Relaxed structures: Pm-3m LaZn(100) on I41/amd Mo2N(001)

5 cells of LaZn(100) on 4 of Mo2N(001), with [02-1] along [100]; the film is strained by +1.9% and +1.9% in the plane and −2.5% along its normal. The learned potential PET-MAD placed the film on the substrate, for up to three pairs of terminations. DFT then relaxed up to 6 Å on each side of the interface, with the rest of the substrate held and the rest of the film rigid, and the same atoms of each slab alone.

The interface (20 La, 48 Mo, 24 N and 20 Zn atoms), relaxed in r2SCAN+rVV10:
112
Lattice="8.5105 0 0 0 8.5105 0 0 0 38.4" pbc="T T F"
N 4.229 2.052 7.186
N 8.484 2.052 7.186
N 4.229 6.308 7.186
N 8.484 6.308 7.186
Mo 2.103 2.256 7.481
Mo 6.358 2.256 7.481
Mo 4.241 4.224 7.529
Mo 8.496 4.224 7.529
Mo 2.103 6.511 7.481
Mo 6.358 6.511 7.481
Mo 4.241 8.479 7.529
Mo 8.496 8.479 7.529
Mo 2.104 0.007 9.238
Mo 6.359 0.007 9.238
Mo 2.104 4.263 9.238
Mo 6.359 4.263 9.238
Mo 4.226 2.08 9.356
Mo 8.481 2.08 9.356
Mo 4.226 6.335 9.356
Mo 8.481 6.335 9.356
N 2.089 2.107 9.478
N 6.344 2.107 9.478
N 2.089 6.362 9.478
N 6.344 6.362 9.478
Mo 4.221 0.022 11.283
Mo 8.477 0.022 11.283
Mo 4.221 4.277 11.283
Mo 8.477 4.277 11.283
N 2.077 0.001 11.364
N 6.332 0.001 11.364
N 2.077 4.256 11.364
N 6.332 4.256 11.364
Mo 2.145 2.131 11.548
Mo 6.4 2.131 11.548
Mo 2.145 6.386 11.548
Mo 6.4 6.386 11.548
Mo 0.015 2.13 13.212
Mo 4.252 2.13 13.162
Mo 4.268 6.386 13.163
Mo 8.508 6.386 13.214
Mo 2.135 4.245 13.447
N 8.508 4.25 13.356
N 4.26 4.254 13.376
Mo 6.383 4.25 13.449
N 0 8.507 13.359
N 4.257 8.509 13.385
Mo 2.136 8.504 13.451
Mo 6.382 8.503 13.452
N 4.263 2.125 15.215
N 4.276 6.388 15.22
N 0.003 2.119 15.282
Mo 2.148 2.079 15.334
N 0.004 6.378 15.28
Mo 2.149 6.394 15.308
Mo 6.383 2.135 15.385
Mo 6.38 6.341 15.363
Mo 0.031 0.016 15.47
Mo 4.236 0.012 15.507
Mo 4.282 4.267 15.484
Mo 8.483 4.27 15.461
Mo 2.099 4.235 17.198
Mo 6.448 8.502 17.232
Mo 4.277 2.191 17.266
Mo 8.487 2.192 17.324
Mo 6.415 4.263 17.285
Mo 0.019 6.411 17.334
Mo 4.216 6.388 17.285
Mo 2.101 8.505 17.279
N 2.125 2.123 17.404
N 2.115 6.381 17.361
N 6.382 6.396 17.432
N 6.392 2.131 17.483
Zn 4.3 0.07 18.801
Zn 4.287 4.197 18.985
Zn 0.032 0.007 19.066
Zn 8.501 4.367 19.168
Zn 2.363 5.729 19.45
La 2.129 2.313 19.992
La 6.132 6.308 20.002
La 6.367 2.036 20.105
La 3.172 8.058 21.394
La 0.456 6.751 21.492
Zn 3.44 4.966 21.609
Zn 8.307 3.798 21.858
Zn 0.484 1.29 22.443
Zn 4.265 2.855 22.523
Zn 6.163 8.343 22.573
La 3.425 0.617 24.422
La 6.829 2.319 24.422
La 1.723 4.021 24.422
La 5.127 5.723 24.422
La 0.021 7.425 24.422
Zn 0.872 1.468 26.243
Zn 4.276 3.17 26.243
Zn 7.681 4.872 26.243
Zn 2.574 6.574 26.243
Zn 5.978 8.276 26.243
La 3.423 0.613 27.983
La 6.827 2.315 27.983
La 1.721 4.018 27.983
La 5.125 5.72 27.983
La 0.019 7.422 27.983
Zn 0.877 1.462 29.83
Zn 4.281 3.165 29.83
Zn 7.686 4.867 29.83
Zn 2.579 6.569 29.83
Zn 5.984 8.271 29.83
La 3.431 0.609 31.421
La 6.836 2.311 31.421
La 1.729 4.013 31.421
La 5.133 5.715 31.421
La 0.027 7.417 31.421

The strained slab of Pm-3m LaZn(100) alone (20 La and 20 Zn atoms), relaxed in r2SCAN+rVV10:
40
Lattice="8.5105 0 0 0 8.5105 0 0 0 25.6" pbc="T T F"
Zn 7.54 4.575 6.396
Zn 1.267 1.066 6.622
Zn 3.994 2.342 6.62
Zn 2.555 6.826 6.618
Zn 5.282 8.116 6.616
La 6.808 2.02 8.123
La 1.586 3.868 8.128
La 4.973 5.303 8.119
La 8.25 7.151 8.114
La 3.276 0.327 8.635
Zn 7.531 4.588 10.023
Zn 0.611 1.203 10.119
Zn 4.151 2.995 10.12
Zn 2.401 6.178 10.123
Zn 5.943 7.965 10.118
La 3.275 0.331 11.968
La 6.679 2.033 11.968
La 1.573 3.735 11.968
La 4.977 5.437 11.968
La 8.382 7.139 11.968
Zn 0.722 1.182 13.789
Zn 4.126 2.884 13.789
Zn 7.53 4.586 13.789
Zn 2.424 6.288 13.789
Zn 5.828 7.99 13.789
La 3.273 0.328 15.53
La 6.677 2.03 15.53
La 1.571 3.732 15.53
La 4.975 5.434 15.53
La 8.379 7.136 15.53
Zn 0.727 1.177 17.376
Zn 4.131 2.879 17.376
Zn 7.535 4.581 17.376
Zn 2.429 6.283 17.376
Zn 5.833 7.985 17.376
La 3.281 0.323 18.967
La 6.685 2.025 18.967
La 1.579 3.727 18.967
La 4.983 5.429 18.967
La 8.388 7.131 18.967

The interface (20 La, 48 Mo, 24 N and 20 Zn atoms), relaxed in r2SCAN+rVV10:
112
Lattice="8.5105 0 0 0 8.5105 0 0 0 38.4" pbc="T T F"
N 4.229 2.052 6.685
N 8.484 2.052 6.685
N 4.229 6.308 6.685
N 8.484 6.308 6.685
Mo 2.103 2.256 6.98
Mo 6.358 2.256 6.98
Mo 4.241 4.224 7.027
Mo 8.496 4.224 7.027
Mo 2.103 6.511 6.98
Mo 6.358 6.511 6.98
Mo 4.241 8.479 7.027
Mo 8.496 8.479 7.027
Mo 2.104 0.007 8.737
Mo 6.359 0.007 8.737
Mo 2.104 4.263 8.737
Mo 6.359 4.263 8.737
Mo 4.226 2.08 8.854
Mo 8.481 2.08 8.854
Mo 4.226 6.335 8.854
Mo 8.481 6.335 8.854
N 2.089 2.107 8.977
N 6.344 2.107 8.977
N 2.089 6.362 8.977
N 6.344 6.362 8.977
Mo 4.221 0.022 10.781
Mo 8.477 0.022 10.781
Mo 4.221 4.277 10.781
Mo 8.477 4.277 10.781
N 2.077 0.001 10.863
N 6.332 0.001 10.863
N 2.077 4.256 10.863
N 6.332 4.256 10.863
Mo 2.145 2.131 11.047
Mo 6.4 2.131 11.047
Mo 2.145 6.386 11.047
Mo 6.4 6.386 11.047
Mo 4.266 2.133 12.676
Mo 8.467 2.124 12.674
Mo 4.28 6.383 12.663
Mo 8.488 6.373 12.679
N 4.252 0.002 12.856
N 0.01 4.248 12.881
N 4.252 4.26 12.885
N 0.011 8.504 12.854
Mo 6.385 8.507 12.942
Mo 2.131 4.248 12.973
Mo 6.38 4.246 12.951
Mo 2.128 8.508 12.959
N 0.002 2.147 14.749
N 4.236 6.356 14.735
N 4.257 2.123 14.758
Mo 6.368 2.131 14.813
Mo 6.38 6.375 14.82
N 8.492 6.381 14.765
Mo 2.12 2.135 14.896
Mo 2.136 6.368 14.895
Mo 4.261 0.005 14.968
Mo 8.504 4.241 15.029
Mo 4.264 4.26 15.038
Mo 8.508 8.492 14.963
Mo 2.112 8.5 16.597
Mo 2.122 4.25 16.726
Mo 6.379 8.505 16.723
Mo 0.028 2.021 16.796
Mo 4.099 2.133 16.818
Mo 6.388 4.254 16.791
Mo 0.192 6.371 16.816
Mo 4.263 6.482 16.789
N 6.339 2.116 16.884
N 6.452 6.383 16.894
N 2.064 2.108 17.157
N 2.227 6.381 17.16
La 6.021 1.765 19.338
La 6.832 6.768 19.34
La 2.202 0.003 19.358
La 0.529 3.755 19.393
La 3.799 4.754 19.36
Zn 8.317 0.837 21.316
Zn 3.091 2.397 21.326
Zn 1.284 6.136 21.325
Zn 4.576 7.709 21.34
Zn 6.424 4.272 21.398
La 0.534 3.435 23.041
La 3.827 5.098 23.038
La 5.621 1.673 23.067
La 7.273 6.88 23.061
La 2.186 0.016 23.188
Zn 8.146 0.867 24.882
Zn 3.039 2.569 24.882
Zn 6.443 4.271 24.882
Zn 1.337 5.974 24.882
Zn 4.741 7.676 24.882
La 2.188 0.016 26.703
La 5.592 1.718 26.703
La 0.486 3.42 26.703
La 3.89 5.122 26.703
La 7.294 6.825 26.703
Zn 8.154 0.869 28.518
Zn 3.047 2.571 28.518
Zn 6.452 4.273 28.518
Zn 1.345 5.975 28.518
Zn 4.75 7.677 28.518
La 2.191 0.009 30.342
La 5.596 1.711 30.342
La 0.489 3.413 30.342
La 3.894 5.115 30.342
La 7.298 6.817 30.342
Zn 8.153 0.861 31.927
Zn 3.046 2.563 31.927
Zn 6.451 4.265 31.927
Zn 1.344 5.967 31.927
Zn 4.748 7.669 31.927

The strained slab of Pm-3m LaZn(100) alone (20 La and 20 Zn atoms), relaxed in r2SCAN+rVV10:
40
Lattice="8.5105 0 0 0 8.5105 0 0 0 25.6" pbc="T T F"
La 5.713 1.848 6.646
La 0.608 3.554 6.649
La 2.309 0.148 6.657
La 4.012 5.251 6.656
La 7.416 6.958 6.65
Zn 8.267 1.001 8.238
Zn 3.162 2.699 8.241
Zn 6.57 4.402 8.236
Zn 1.458 6.103 8.241
Zn 4.867 7.809 8.239
La 2.313 0.147 10.06
La 5.718 1.852 10.053
La 0.612 3.551 10.058
La 4.018 5.255 10.055
La 7.419 6.956 10.057
Zn 8.268 0.999 11.865
Zn 3.162 2.701 11.865
Zn 6.566 4.403 11.865
Zn 1.46 6.105 11.865
Zn 4.864 7.807 11.865
La 2.311 0.148 13.686
La 5.715 1.85 13.686
La 0.609 3.552 13.686
La 4.013 5.254 13.686
La 7.417 6.956 13.686
Zn 8.276 1 15.501
Zn 3.17 2.703 15.501
Zn 6.574 4.405 15.501
Zn 1.468 6.107 15.501
Zn 4.872 7.809 15.501
La 2.314 0.141 17.325
La 5.718 1.843 17.325
La 0.612 3.545 17.325
La 4.016 5.247 17.325
La 7.42 6.949 17.325
Zn 8.275 0.993 18.91
Zn 3.169 2.695 18.91
Zn 6.573 4.397 18.91
Zn 1.467 6.099 18.91
Zn 4.871 7.801 18.91
